Relaxed structures: Fm-3m Al(100) on P4/nmm SrHBr(001)

9 cells of Al(100) on 4 of SrHBr(001), with [01-1] along [100]; the film is strained by −0.1% and −0.1% in the plane and +0.3% along its normal. The learned potential PET-MAD placed the film on the substrate, for up to three pairs of terminations. DFT then relaxed up to 6 Å on each side of the interface, with the rest of the substrate held and the rest of the film rigid, and the same atoms of each slab alone.

The interface (Al54Br24H24Sr24), relaxed in r2SCAN+rVV10:
126
Lattice="8.4264 0 0 0 8.4264 0 0 0 48" pbc="T T F"
Br 2.106 0.003 7.449
Br 6.319 0.003 7.449
Br 2.106 4.216 7.449
Br 6.319 4.216 7.449
Sr 0.001 2.108 8.726
Sr 4.214 2.108 8.726
Sr 0.001 6.322 8.726
Sr 4.214 6.322 8.726
H 0.002 0.003 10.063
H 4.215 0.003 10.063
H 2.102 2.108 10.062
H 6.315 2.108 10.062
H 0.002 4.216 10.063
H 4.215 4.216 10.063
H 2.102 6.321 10.062
H 6.315 6.321 10.062
Sr 2.1 0.002 11.412
Sr 6.313 0.002 11.412
Sr 2.1 4.216 11.412
Sr 6.313 4.216 11.412
Br 0 2.107 12.589
Br 4.213 2.107 12.589
Br 0 6.32 12.589
Br 4.213 6.32 12.589
Br 2.107 0 14.785
Br 6.32 0 14.785
Br 2.107 4.213 14.785
Br 6.32 4.213 14.785
Sr 0 2.107 15.947
Sr 4.213 2.107 15.947
Sr 0 6.32 15.947
Sr 4.213 6.32 15.947
H 0 0 17.309
H 4.213 0 17.309
H 2.107 2.107 17.309
H 6.32 2.107 17.309
H 0 4.213 17.309
H 4.213 4.213 17.309
H 2.107 6.32 17.309
H 6.32 6.32 17.309
Sr 2.107 0 18.67
Sr 6.32 0 18.67
Sr 2.107 4.213 18.67
Sr 6.32 4.213 18.67
Br 0 2.107 19.832
Br 4.213 2.107 19.832
Br 0 6.32 19.832
Br 4.213 6.32 19.832
Br 2.107 0 22.028
Br 6.32 0 22.028
Br 2.107 4.213 22.028
Br 6.32 4.213 22.028
Sr 4.215 2.108 23.18
Sr 8.425 2.108 23.18
Sr 4.215 6.318 23.18
Sr 8.425 6.318 23.181
H 4.218 0.001 24.519
H 8.423 0.001 24.518
H 2.107 2.111 24.519
H 6.319 2.109 24.529
H 4.215 4.213 24.529
H 8.425 4.213 24.528
H 2.107 6.316 24.519
H 6.319 6.319 24.528
Sr 2.107 0 25.844
Sr 6.32 0 25.866
Sr 2.107 4.214 25.867
Sr 6.32 4.214 25.874
Br 0.006 2.1 27.063
Br 4.207 2.1 27.067
Br 0.006 6.327 27.061
Br 4.207 6.327 27.065
Al 6.4 4.242 30.545
Al 0.798 1.422 30.573
Al 3.583 1.423 30.574
Al 6.4 1.421 30.564
Al 0.799 4.242 30.562
Al 3.581 4.242 30.564
Al 0.798 7.066 30.573
Al 3.582 7.065 30.573
Al 6.4 7.066 30.563
Al 2.188 0.029 32.529
Al 5.003 0.03 32.516
Al 7.802 0.029 32.513
Al 2.188 2.844 32.515
Al 5.003 2.844 32.501
Al 7.802 2.844 32.498
Al 2.188 5.643 32.513
Al 5.003 5.643 32.5
Al 7.803 5.643 32.496
Al 0.784 1.434 34.42
Al 3.593 1.435 34.42
Al 6.403 1.435 34.419
Al 0.784 4.244 34.419
Al 3.593 4.244 34.419
Al 6.403 4.244 34.419
Al 0.783 7.051 34.42
Al 3.593 7.051 34.42
Al 6.402 7.052 34.419
Al 2.189 0.031 36.451
Al 4.998 0.031 36.451
Al 7.807 0.031 36.451
Al 2.189 2.839 36.451
Al 4.998 2.839 36.451
Al 7.807 2.839 36.451
Al 2.189 5.648 36.451
Al 4.998 5.648 36.451
Al 7.807 5.648 36.451
Al 0.782 1.434 38.467
Al 3.591 1.434 38.467
Al 6.4 1.434 38.467
Al 0.782 4.242 38.467
Al 3.591 4.242 38.467
Al 6.4 4.242 38.467
Al 0.782 7.051 38.467
Al 3.591 7.051 38.467
Al 6.4 7.051 38.467
Al 2.187 0.028 40.498
Al 4.996 0.028 40.498
Al 7.805 0.028 40.498
Al 2.187 2.836 40.498
Al 4.996 2.836 40.498
Al 7.805 2.836 40.498
Al 2.187 5.645 40.498
Al 4.996 5.645 40.498
Al 7.805 5.645 40.498

The strained slab of Fm-3m Al(100) alone (Al54), relaxed in r2SCAN+rVV10:
54
Lattice="8.4264 0 0 0 8.4264 0 0 0 24" pbc="T T F"
Al 0.79 1.44 7.123
Al 3.599 1.44 7.123
Al 6.407 1.44 7.123
Al 0.79 4.249 7.123
Al 3.599 4.249 7.123
Al 6.407 4.249 7.123
Al 0.79 7.058 7.123
Al 3.599 7.058 7.123
Al 6.407 7.058 7.123
Al 2.194 0.036 9.071
Al 5.003 0.036 9.071
Al 7.812 0.036 9.071
Al 2.194 2.845 9.071
Al 5.003 2.845 9.071
Al 7.812 2.845 9.071
Al 2.194 5.654 9.071
Al 5.003 5.654 9.071
Al 7.812 5.654 9.071
Al 0.79 1.441 10.982
Al 3.599 1.441 10.982
Al 6.407 1.441 10.982
Al 0.79 4.249 10.982
Al 3.599 4.249 10.982
Al 6.407 4.249 10.982
Al 0.79 7.058 10.982
Al 3.599 7.058 10.982
Al 6.407 7.058 10.982
Al 2.194 0.037 13.011
Al 5.003 0.037 13.011
Al 7.812 0.037 13.011
Al 2.194 2.845 13.011
Al 5.003 2.845 13.011
Al 7.812 2.845 13.011
Al 2.194 5.654 13.011
Al 5.003 5.654 13.011
Al 7.812 5.654 13.011
Al 0.788 1.44 15.027
Al 3.597 1.44 15.027
Al 6.405 1.44 15.027
Al 0.788 4.248 15.027
Al 3.597 4.248 15.027
Al 6.405 4.248 15.027
Al 0.788 7.057 15.027
Al 3.597 7.057 15.027
Al 6.405 7.057 15.027
Al 2.192 0.034 17.059
Al 5.001 0.034 17.059
Al 7.81 0.034 17.059
Al 2.192 2.842 17.059
Al 5.001 2.842 17.059
Al 7.81 2.842 17.059
Al 2.192 5.651 17.059
Al 5.001 5.651 17.059
Al 7.81 5.651 17.059
